Relaxed structures from a DFT study of the ligand transfer F* + SiCl4 → Cl* + SiFCl3, which hands Cl to the added Al atom (originally bonded to 5 F; already with 1 Cl in place of as many F) on α-AlF3(01-12) with one added AlF3 unit

They can include metastable forms and reference structures, such as a clean host or a free molecule. Learned potentials proposed many of the starting structures, and made any amorphous part.

A slab (Al49Cl5F146Si), relaxed in r2SCAN+rVV10 with the first 56 atoms held:
201
Lattice="13.872 0 0 0.5614 13.8607 0 0 0 27.5" pbc="T T F"
F 6.68 0.451 6
F 13.616 0.451 6.001
F 3.353 3.916 6
F 10.285 3.914 6.001
F 6.958 7.379 6.001
F 13.898 7.383 6
F 3.633 10.847 6
F 10.57 10.849 6
F 1.965 0.369 7.363
F 8.901 0.369 7.363
F 3.991 1.794 7.396
F 10.927 1.794 7.397
F 5.574 3.834 7.363
F 12.509 3.834 7.362
F 0.663 5.26 7.395
F 7.6 5.259 7.396
F 2.246 7.3 7.363
F 9.181 7.299 7.362
F 4.272 8.725 7.396
F 11.207 8.725 7.395
F 5.854 10.765 7.363
F 12.791 10.765 7.363
F 0.944 12.19 7.396
F 7.88 12.19 7.396
Al 0.153 0.141 7.579
Al 7.089 0.141 7.579
Al 3.762 3.606 7.579
Al 10.697 3.606 7.58
Al 0.434 7.072 7.579
Al 7.37 7.071 7.579
Al 4.042 10.536 7.579
Al 10.978 10.537 7.579
Al 3.605 0.18 7.966
Al 10.541 0.18 7.967
Al 0.277 3.646 7.966
Al 7.214 3.645 7.967
Al 3.886 7.111 7.966
Al 10.822 7.111 7.965
Al 0.559 10.576 7.966
Al 7.494 10.576 7.966
F 6.93 1.913 8.076
F 13.866 1.913 8.076
F 2.002 3.298 8.083
F 8.938 3.297 8.086
F 3.603 5.378 8.076
F 10.539 5.378 8.075
F 5.611 6.763 8.085
F 12.546 6.763 8.082
F 7.211 8.843 8.075
F 14.147 8.843 8.077
F 2.283 10.227 8.084
F 9.219 10.228 8.083
F 3.883 12.308 8.076
F 10.819 12.308 8.077
F 5.891 13.693 8.084
F 12.827 13.693 8.084
F 11.032 3.351 9.421
F 7.745 6.804 9.424
F 0.799 6.853 9.435
F 4.419 10.251 9.418
F 11.35 10.275 9.43
F 8.042 13.735 9.424
F 4.098 3.345 9.454
F 1.081 13.773 9.453
F 3.293 0.62 9.603
F 10.25 0.603 9.624
F 13.878 4.041 9.602
F 6.95 4.063 9.625
F 3.563 7.527 9.614
F 10.514 7.541 9.615
F 14.118 10.942 9.626
F 7.18 10.996 9.618
F 5.477 0.59 10.848
F 4.566 12.385 10.832
F 12.406 0.614 10.941
F 7.65 2.009 10.911
F 4.272 5.462 10.88
F 11.201 5.492 10.894
F 5.724 7.515 10.869
F 12.665 7.584 10.931
F 7.871 8.943 10.893
F 2.406 10.969 10.883
F 9.337 10.999 10.891
F 11.499 12.415 10.891
F 0.687 2.011 11.038
F 9.073 4.091 10.978
F 0.947 8.93 11.007
Al 7.224 0.273 11.143
F 2.127 4.046 11.053
Al 7.472 7.199 11.139
Al 4.155 10.654 11.132
Al 11.093 10.68 11.148
Al 0.285 0.253 11.214
Al 3.905 3.722 11.207
Al 10.811 3.742 11.151
Al 0.539 7.203 11.187
Al 3.761 0.255 11.303
Al 0.373 3.761 11.324
Al 4.009 7.187 11.343
Al 10.689 0.286 11.368
Al 7.358 3.736 11.383
Al 10.948 7.227 11.35
Al 0.689 10.666 11.378
Al 7.625 10.672 11.357
F 12.505 3.364 11.486
F 13.953 5.523 11.477
F 3.515 2.003 11.642
F 10.399 2.046 11.631
F 5.635 3.353 11.561
F 7.084 5.501 11.626
F 2.261 6.851 11.607
F 9.192 6.889 11.606
F 3.771 8.957 11.612
F 10.678 8.988 11.62
F 5.872 10.347 11.617
F 12.801 10.344 11.637
F 7.381 12.437 11.621
F 14.301 12.406 11.571
F 2.587 13.765 11.585
F 9.494 13.8 11.622
F 6.895 0.734 12.891
F 3.831 4.186 12.939
F 10.687 4.205 12.932
F 7.143 7.658 12.874
F 3.851 11.128 12.878
F 10.779 11.159 12.887
F 0.028 0.506 12.97
F 14.144 7.458 12.999
F 4.79 13.745 12.991
F 11.068 0.005 13.09
F 7.695 3.485 13.128
F 0.397 3.796 13.072
F 4.386 6.925 13.062
F 11.334 6.965 13.069
F 7.995 10.398 13.087
F 1.086 10.469 13.107
F 2.201 0.641 14.243
F 4.341 2.038 14.303
F 9.289 7.608 14.322
F 9.06 0.628 14.421
F 11.231 2.164 14.385
F 4.514 9.039 14.39
F 11.472 9.108 14.421
F 8.133 12.531 14.428
Al 7.322 0.408 14.536
F 2.229 3.373 14.479
F 7.876 5.603 14.489
Al 7.559 7.335 14.52
F 2.36 7.52 14.456
Al 4.24 10.771 14.524
Al 11.191 10.847 14.536
F 5.982 11.002 14.465
F 12.932 11.089 14.458
Al 10.917 3.883 14.618
F 5.727 4.06 14.642
F 1.297 12.515 14.603
Al 3.918 0.339 14.723
Al 0.444 0.393 14.732
F 13.893 2.11 14.713
Al 3.975 3.779 14.693
Al 0.626 7.315 14.729
Al 10.848 0.414 14.916
Al 0.531 3.776 14.862
F 0.861 5.531 14.851
Al 4.133 7.271 14.886
Al 11.021 7.367 14.874
Al 7.761 10.775 14.928
Al 7.487 3.849 15.002
Al 0.821 10.798 14.962
F 5.67 0.068 15.126
F 9.295 3.518 15.121
F 12.621 4.127 15.095
F 3.742 5.499 15.1
F 10.685 5.571 15.085
F 5.933 6.978 15.067
F 12.799 7.043 15.15
F 0.456 9.024 15.061
F 9.56 10.492 15.103
F 4.127 12.458 15.114
F 12.612 0.058 15.153
F 7.192 2.028 15.193
F 7.437 8.973 15.156
F 2.639 10.452 15.151
F 11.04 12.479 15.168
F 1.082 0.823 16.411
F 3.505 0.846 16.383
F 3.595 3.265 16.409
F 10.646 7.777 16.448
F 10.529 0.9 16.479
F 3.932 7.711 16.482
F 7.489 11.207 16.512
F 1.044 3.388 16.557
F 7.333 4.247 16.609
F 0.515 11.08 16.575
Al 2.299 2.085 16.996
Cl 1.263 7.15 17.284
Cl 12.334 5.581 18.148
Si 13.546 7.118 18.629
Cl 12.638 8.895 18.557
Cl 2.339 2.054 19.065
Cl 0.516 6.793 20.422

A slab (Al49Cl5F146Si), relaxed in r2SCAN+rVV10 with the first 56 atoms held:
201
Lattice="13.872 0 0 0.5614 13.8607 0 0 0 27.5" pbc="T T F"
F 6.68 0.451 6
F 13.616 0.451 6.001
F 3.353 3.916 6
F 10.285 3.914 6.001
F 6.958 7.379 6.001
F 13.898 7.383 6
F 3.633 10.847 6
F 10.57 10.849 6
F 1.965 0.369 7.363
F 8.901 0.369 7.363
F 3.991 1.794 7.396
F 10.927 1.794 7.397
F 5.574 3.834 7.363
F 12.509 3.834 7.362
F 0.663 5.26 7.395
F 7.6 5.259 7.396
F 2.246 7.3 7.363
F 9.181 7.299 7.362
F 4.272 8.725 7.396
F 11.207 8.725 7.395
F 5.854 10.765 7.363
F 12.791 10.765 7.363
F 0.944 12.19 7.396
F 7.88 12.19 7.396
Al 0.153 0.141 7.579
Al 7.089 0.141 7.579
Al 3.762 3.606 7.579
Al 10.697 3.606 7.58
Al 0.434 7.072 7.579
Al 7.37 7.071 7.579
Al 4.042 10.536 7.579
Al 10.978 10.537 7.579
Al 3.605 0.18 7.966
Al 10.541 0.18 7.967
Al 0.277 3.646 7.966
Al 7.214 3.645 7.967
Al 3.886 7.111 7.966
Al 10.822 7.111 7.965
Al 0.559 10.576 7.966
Al 7.494 10.576 7.966
F 6.93 1.913 8.076
F 13.866 1.913 8.076
F 2.002 3.298 8.083
F 8.938 3.297 8.086
F 3.603 5.378 8.076
F 10.539 5.378 8.075
F 5.611 6.763 8.085
F 12.546 6.763 8.082
F 7.211 8.843 8.075
F 14.147 8.843 8.077
F 2.283 10.227 8.084
F 9.219 10.228 8.083
F 3.883 12.308 8.076
F 10.819 12.308 8.077
F 5.891 13.693 8.084
F 12.827 13.693 8.084
F 4.099 3.345 9.448
F 0.812 6.844 9.405
F 7.741 6.806 9.426
F 4.416 10.252 9.419
F 11.351 10.273 9.427
F 8.042 13.735 9.424
F 11.024 3.364 9.454
F 1.082 13.775 9.457
F 3.291 0.619 9.603
F 10.252 0.604 9.625
F 13.868 4.025 9.604
F 6.969 4.067 9.626
F 3.561 7.531 9.612
F 10.498 7.527 9.614
F 7.179 10.994 9.618
F 14.119 10.954 9.625
F 5.475 0.59 10.847
F 4.563 12.386 10.832
F 12.409 0.611 10.936
F 7.652 2.008 10.911
F 4.267 5.466 10.88
F 11.197 5.485 10.929
F 5.72 7.522 10.866
F 12.65 7.583 10.889
F 7.866 8.943 10.899
F 2.403 10.968 10.894
F 9.337 10.997 10.887
F 11.502 12.413 10.891
F 2.132 4.056 11.027
F 9.079 4.089 11.042
F 0.946 8.935 10.96
Al 7.225 0.275 11.144
F 0.694 2.016 11.062
Al 0.53 7.212 11.126
Al 7.465 7.199 11.143
Al 4.155 10.655 11.134
Al 11.092 10.677 11.143
Al 0.285 0.253 11.218
Al 3.904 3.723 11.202
Al 10.821 3.74 11.213
Al 3.759 0.257 11.303
Al 0.383 3.772 11.325
Al 4.006 7.189 11.342
Al 10.937 7.221 11.35
Al 10.692 0.284 11.37
Al 7.353 3.736 11.386
F 13.946 5.539 11.437
Al 0.688 10.664 11.38
Al 7.625 10.674 11.357
F 5.628 3.35 11.538
F 12.527 3.367 11.528
F 3.509 2.004 11.638
F 7.072 5.504 11.624
F 2.248 6.86 11.592
F 9.18 6.892 11.613
F 3.767 8.958 11.615
F 10.676 8.983 11.612
F 5.87 10.348 11.619
F 12.802 10.336 11.631
F 7.381 12.437 11.619
F 14.305 12.4 11.584
F 2.585 13.764 11.588
F 9.496 13.798 11.621
F 10.411 2.038 11.652
F 6.888 0.727 12.891
F 3.837 4.178 12.94
F 14.096 7.505 12.915
F 7.134 7.658 12.884
F 3.848 11.131 12.878
F 10.787 11.151 12.879
F 13.886 0.5 12.972
F 10.734 4.168 13.014
F 4.786 13.748 12.991
F 11.08 0.013 13.092
F 7.626 3.478 13.13
F 0.489 3.896 13.068
F 4.403 6.925 13.055
F 11.303 6.947 13.069
F 1.064 10.423 13.119
F 7.998 10.403 13.086
F 2.193 0.634 14.241
F 4.34 2.039 14.309
F 2.346 7.514 14.321
F 11.455 9.083 14.349
F 9.055 0.635 14.389
F 9.27 7.587 14.397
F 4.513 9.044 14.397
F 8.141 12.53 14.441
Al 7.32 0.408 14.536
F 11.237 2.147 14.506
F 2.24 3.377 14.498
F 7.82 5.607 14.488
Al 7.527 7.337 14.534
Al 4.245 10.778 14.523
Al 11.186 10.812 14.526
F 5.983 11.013 14.452
F 12.937 11.016 14.502
Al 0.621 7.321 14.588
F 1.268 12.511 14.601
Al 3.912 0.341 14.724
Al 0.432 0.403 14.729
F 13.91 2.14 14.674
Al 3.975 3.781 14.703
F 5.714 4.066 14.69
Al 10.932 3.878 14.752
Al 10.831 0.385 14.918
Al 0.554 3.811 14.861
Al 4.095 7.278 14.875
Al 11.029 7.363 14.877
Al 7.759 10.777 14.928
F 9.247 3.517 15.025
Al 7.474 3.843 15.001
F 12.683 4.217 14.961
F 0.919 5.597 14.983
Al 0.832 10.782 14.989
F 5.665 0.062 15.123
F 3.73 5.504 15.085
F 5.897 7.01 15.115
F 12.827 7.041 15.073
F 2.643 10.46 15.143
F 9.557 10.469 15.102
F 11.045 12.448 15.121
F 4.125 12.461 15.118
F 12.605 0.075 15.175
F 7.178 2.019 15.206
F 10.68 5.589 15.157
F 0.53 8.96 15.161
F 7.416 8.981 15.152
F 1.064 0.841 16.403
F 3.49 0.851 16.382
F 3.593 3.27 16.424
F 3.74 7.717 16.443
F 10.433 0.725 16.503
F 10.772 7.847 16.453
F 7.475 11.196 16.513
F 1.032 3.394 16.557
F 7.38 4.234 16.619
F 0.544 11.077 16.598
Al 2.288 2.092 16.997
Cl 11.135 3.301 17.343
Cl 12.943 5.983 18.101
Si 11.348 4.886 18.668
Cl 9.647 5.933 18.681
Cl 2.308 2.045 19.066
Cl 11.704 4.036 20.453

A slab (Al49Cl5F146Si), relaxed in r2SCAN+rVV10 with the first 56 atoms held:
201
Lattice="13.872 0 0 0.5614 13.8607 0 0 0 27.5" pbc="T T F"
F 6.68 0.451 6
F 13.616 0.451 6.001
F 3.353 3.916 6
F 10.285 3.914 6.001
F 6.958 7.379 6.001
F 13.898 7.383 6
F 3.633 10.847 6
F 10.57 10.849 6
F 1.965 0.369 7.363
F 8.901 0.369 7.363
F 3.991 1.794 7.396
F 10.927 1.794 7.397
F 5.574 3.834 7.363
F 12.509 3.834 7.362
F 0.663 5.26 7.395
F 7.6 5.259 7.396
F 2.246 7.3 7.363
F 9.181 7.299 7.362
F 4.272 8.725 7.396
F 11.207 8.725 7.395
F 5.854 10.765 7.363
F 12.791 10.765 7.363
F 0.944 12.19 7.396
F 7.88 12.19 7.396
Al 0.153 0.141 7.579
Al 7.089 0.141 7.579
Al 3.762 3.606 7.579
Al 10.697 3.606 7.58
Al 0.434 7.072 7.579
Al 7.37 7.071 7.579
Al 4.042 10.536 7.579
Al 10.978 10.537 7.579
Al 3.605 0.18 7.966
Al 10.541 0.18 7.967
Al 0.277 3.646 7.966
Al 7.214 3.645 7.967
Al 3.886 7.111 7.966
Al 10.822 7.111 7.965
Al 0.559 10.576 7.966
Al 7.494 10.576 7.966
F 6.93 1.913 8.076
F 13.866 1.913 8.076
F 2.002 3.298 8.083
F 8.938 3.297 8.086
F 3.603 5.378 8.076
F 10.539 5.378 8.075
F 5.611 6.763 8.085
F 12.546 6.763 8.082
F 7.211 8.843 8.075
F 14.147 8.843 8.077
F 2.283 10.227 8.084
F 9.219 10.228 8.083
F 3.883 12.308 8.076
F 10.819 12.308 8.077
F 5.891 13.693 8.084
F 12.827 13.693 8.084
F 4.112 3.343 9.444
F 0.812 6.844 9.407
F 7.743 6.807 9.427
F 4.417 10.252 9.419
F 11.35 10.275 9.429
F 8.042 13.734 9.424
F 11.034 3.366 9.456
F 1.08 13.772 9.454
F 3.29 0.62 9.601
F 10.251 0.6 9.626
F 13.845 4.03 9.598
F 6.956 4.067 9.625
F 3.561 7.531 9.612
F 10.503 7.524 9.617
F 7.179 10.996 9.617
F 14.118 10.954 9.624
F 5.474 0.592 10.846
F 4.562 12.388 10.831
F 12.406 0.611 10.938
F 7.645 2.011 10.907
F 4.27 5.469 10.877
F 11.199 5.488 10.942
F 5.722 7.523 10.867
F 12.652 7.585 10.891
F 7.868 8.946 10.897
F 2.403 10.97 10.89
F 9.337 11.001 10.889
F 11.502 12.414 10.899
F 0.686 2.016 11.04
F 2.131 4.055 10.978
F 9.076 4.089 11.009
F 0.947 8.936 10.964
Al 7.223 0.276 11.142
Al 0.531 7.212 11.13
Al 7.468 7.202 11.143
Al 4.155 10.657 11.133
Al 11.092 10.679 11.147
Al 0.283 0.254 11.213
Al 3.901 3.726 11.194
Al 10.817 3.741 11.212
Al 3.758 0.259 11.301
Al 0.385 3.772 11.309
Al 4.007 7.191 11.341
Al 10.69 0.285 11.374
Al 7.356 3.739 11.38
F 13.95 5.539 11.441
Al 10.94 7.224 11.358
Al 0.688 10.665 11.379
Al 7.624 10.676 11.356
F 3.508 2.007 11.633
F 10.409 2.039 11.646
F 5.628 3.364 11.559
F 12.525 3.381 11.555
F 7.078 5.505 11.625
F 2.25 6.861 11.595
F 9.184 6.896 11.618
F 3.767 8.96 11.614
F 10.676 8.986 11.614
F 12.802 10.338 11.632
F 5.87 10.35 11.618
F 7.378 12.439 11.619
F 14.305 12.402 11.583
F 2.584 13.768 11.585
F 9.493 13.801 11.623
F 6.89 0.732 12.89
F 3.791 4.183 12.926
F 14.093 7.504 12.922
F 7.137 7.663 12.882
F 3.844 11.133 12.877
F 10.785 11.148 12.887
F 13.888 0.509 12.966
F 0.554 3.874 13.04
F 10.673 4.16 13.008
F 4.787 13.75 12.989
F 11.07 0.018 13.099
F 7.674 3.478 13.12
F 4.402 6.93 13.056
F 11.315 6.97 13.079
F 1.069 10.429 13.116
F 7.999 10.405 13.085
F 2.194 0.638 14.232
F 4.348 2.042 14.298
F 2.346 7.52 14.335
F 9.052 0.639 14.418
F 9.274 7.604 14.403
F 4.511 9.049 14.403
F 11.46 9.091 14.397
F 5.979 11.019 14.441
F 8.136 12.535 14.439
Al 7.316 0.413 14.536
F 11.223 2.155 14.494
F 2.249 3.349 14.517
F 7.836 5.613 14.474
Al 7.534 7.344 14.532
Al 4.241 10.783 14.522
Al 11.186 10.823 14.536
F 12.936 11.033 14.481
F 5.715 4.077 14.597
Al 0.62 7.327 14.594
F 1.271 12.52 14.595
Al 3.912 0.346 14.72
Al 0.434 0.413 14.723
F 13.899 2.148 14.668
Al 3.979 3.784 14.687
Al 10.921 3.883 14.743
Al 0.56 3.813 14.832
F 12.687 4.235 14.849
Al 10.835 0.399 14.934
Al 4.1 7.28 14.876
Al 11.032 7.365 14.899
Al 7.753 10.782 14.925
Al 7.466 3.854 14.972
F 0.925 5.594 14.961
Al 0.827 10.793 14.982
F 5.664 0.068 15.126
F 9.244 3.533 15.106
F 3.735 5.504 15.078
F 10.675 5.595 15.126
F 5.904 7.008 15.109
F 12.835 7.04 15.112
F 7.41 8.987 15.148
F 2.639 10.469 15.147
F 9.552 10.483 15.107
F 4.125 12.467 15.118
F 11.047 12.458 15.139
F 12.608 0.082 15.17
F 7.169 2.032 15.192
F 0.525 8.972 15.153
F 1.067 0.861 16.393
F 3.49 0.867 16.372
F 3.612 3.285 16.419
F 3.754 7.711 16.448
F 10.465 0.752 16.522
F 1.023 3.415 16.544
F 10.755 7.809 16.483
F 7.456 11.198 16.508
F 7.274 4.256 16.579
F 0.521 11.094 16.587
Al 2.291 2.117 16.982
Cl 11.481 3.522 17.284
Cl 9.322 5.701 18.495
Cl 8.673 2.416 18.696
Si 10.051 3.859 18.778
Cl 2.321 2.067 19.051
Cl 11.099 3.755 20.49

A slab (Al49Cl2F145), relaxed in r2SCAN+rVV10 with the first 56 atoms held:
196
Lattice="13.872 0 0 0.5614 13.8607 0 0 0 27.5" pbc="T T F"
F 6.68 0.451 6
F 13.616 0.451 6.001
F 3.353 3.916 6
F 10.285 3.914 6.001
F 6.958 7.379 6.001
F 13.898 7.383 6
F 3.633 10.847 6
F 10.57 10.849 6
F 1.965 0.369 7.363
F 8.901 0.369 7.363
F 3.991 1.794 7.396
F 10.927 1.794 7.397
F 5.574 3.834 7.363
F 12.509 3.834 7.362
F 0.663 5.26 7.395
F 7.6 5.259 7.396
F 2.246 7.3 7.363
F 9.181 7.299 7.362
F 4.272 8.725 7.396
F 11.207 8.725 7.395
F 5.854 10.765 7.363
F 12.791 10.765 7.363
F 0.944 12.19 7.396
F 7.88 12.19 7.396
Al 0.153 0.141 7.579
Al 7.089 0.141 7.579
Al 3.762 3.606 7.579
Al 10.697 3.606 7.58
Al 0.434 7.072 7.579
Al 7.37 7.071 7.579
Al 4.042 10.536 7.579
Al 10.978 10.537 7.579
Al 3.605 0.18 7.966
Al 10.541 0.18 7.967
Al 0.277 3.646 7.966
Al 7.214 3.645 7.967
Al 3.886 7.111 7.966
Al 10.822 7.111 7.965
Al 0.559 10.576 7.966
Al 7.494 10.576 7.966
F 6.93 1.913 8.076
F 13.866 1.913 8.076
F 2.002 3.298 8.083
F 8.938 3.297 8.086
F 3.603 5.378 8.076
F 10.539 5.378 8.075
F 5.611 6.763 8.085
F 12.546 6.763 8.082
F 7.211 8.843 8.075
F 14.147 8.843 8.077
F 2.283 10.227 8.084
F 9.219 10.228 8.083
F 3.883 12.308 8.076
F 10.819 12.308 8.077
F 5.891 13.693 8.084
F 12.827 13.693 8.084
F 11.048 3.349 9.423
F 0.81 6.831 9.411
F 7.741 6.805 9.427
F 4.419 10.246 9.416
F 11.353 10.276 9.43
F 8.048 13.732 9.421
F 4.104 3.348 9.459
F 1.079 13.771 9.461
F 3.29 0.621 9.6
F 10.257 0.604 9.625
F 6.933 4.061 9.624
F 13.858 4.051 9.603
F 3.565 7.518 9.617
F 10.495 7.542 9.61
F 7.184 10.994 9.618
F 14.12 10.971 9.623
F 5.481 0.589 10.838
F 4.568 12.382 10.82
F 12.414 0.617 10.949
F 7.643 2.011 10.902
F 9.066 4.084 10.946
F 4.264 5.459 10.909
F 11.197 5.495 10.884
F 5.722 7.513 10.877
F 12.654 7.575 10.873
F 0.948 8.944 10.935
F 7.871 8.94 10.896
F 2.409 10.973 10.886
F 9.344 10.999 10.89
F 11.508 12.418 10.893
F 0.68 2.021 11.017
F 2.127 4.054 11.009
Al 7.228 0.273 11.138
Al 10.807 3.747 11.147
Al 0.533 7.219 11.128
Al 7.47 7.199 11.146
Al 4.16 10.652 11.129
Al 11.099 10.683 11.149
Al 0.292 0.263 11.225
Al 3.896 3.717 11.219
Al 3.765 0.251 11.293
Al 0.381 3.77 11.322
Al 10.942 7.227 11.343
Al 10.697 0.288 11.37
Al 7.353 3.736 11.379
Al 4.007 7.186 11.353
Al 0.694 10.673 11.375
Al 7.631 10.671 11.356
F 12.509 3.402 11.538
F 13.967 5.54 11.499
F 3.513 1.996 11.635
F 10.41 2.05 11.628
F 5.627 3.367 11.586
F 7.087 5.501 11.625
F 2.246 6.872 11.603
F 9.189 6.891 11.612
F 3.772 8.955 11.613
F 10.687 8.988 11.617
F 5.877 10.346 11.614
F 12.809 10.342 11.63
F 7.387 12.436 11.618
F 14.312 12.413 11.604
F 2.592 13.767 11.586
F 9.503 13.804 11.619
F 6.91 0.734 12.88
F 10.617 4.221 12.914
F 14.085 7.576 12.902
F 7.14 7.651 12.888
F 3.854 11.121 12.869
F 10.797 11.162 12.889
F 0.053 0.562 12.983
F 3.757 4.143 12.966
F 4.807 13.732 12.971
F 11.089 0.018 13.091
F 7.702 3.488 13.119
F 0.518 3.773 13.064
F 4.391 6.911 13.069
F 11.327 6.96 13.062
F 1.077 10.427 13.109
F 8.016 10.389 13.08
F 2.23 0.639 14.243
F 4.338 2.024 14.3
F 9.082 0.634 14.413
F 11.235 2.186 14.393
F 2.345 7.526 14.352
F 9.281 7.597 14.368
F 4.521 9.029 14.396
F 11.462 9.103 14.389
F 5.997 10.995 14.424
F 8.17 12.524 14.403
Al 7.349 0.4 14.522
F 7.843 5.603 14.5
Al 7.541 7.337 14.541
Al 4.257 10.759 14.512
Al 11.201 10.843 14.542
F 12.949 11.047 14.48
F 2.218 3.391 14.649
Al 10.888 3.902 14.591
F 5.72 4.052 14.615
Al 0.61 7.362 14.568
F 1.298 12.527 14.575
Al 3.95 0.314 14.701
Al 3.977 3.757 14.733
Al 0.481 0.419 14.751
F 13.925 2.146 14.788
F 0.874 5.616 14.803
Al 10.872 0.423 14.919
Al 0.513 3.839 14.867
F 12.611 4.202 14.909
Al 4.102 7.264 14.892
Al 11.028 7.372 14.885
Al 7.771 10.779 14.917
Al 7.475 3.839 14.996
Al 0.845 10.806 14.975
F 5.7 0.041 15.088
F 9.28 3.524 15.117
F 3.744 5.484 15.119
F 10.671 5.581 15.102
F 5.909 7.002 15.112
F 12.828 7.062 15.101
F 2.651 10.457 15.132
F 9.571 10.497 15.111
F 4.146 12.44 15.091
F 12.641 0.088 15.161
F 7.193 2.019 15.173
F 0.521 8.993 15.155
F 7.435 8.982 15.157
F 11.073 12.483 15.157
F 1.181 0.813 16.43
F 3.609 0.751 16.384
F 10.536 0.898 16.479
F 3.693 3.175 16.461
F 3.764 7.716 16.457
F 10.735 7.796 16.466
F 7.468 11.228 16.489
F 7.304 4.218 16.604
F 0.553 11.123 16.579
Al 2.471 1.947 17.127
Cl 0.843 3.678 17.108
Cl 2.703 1.677 19.166
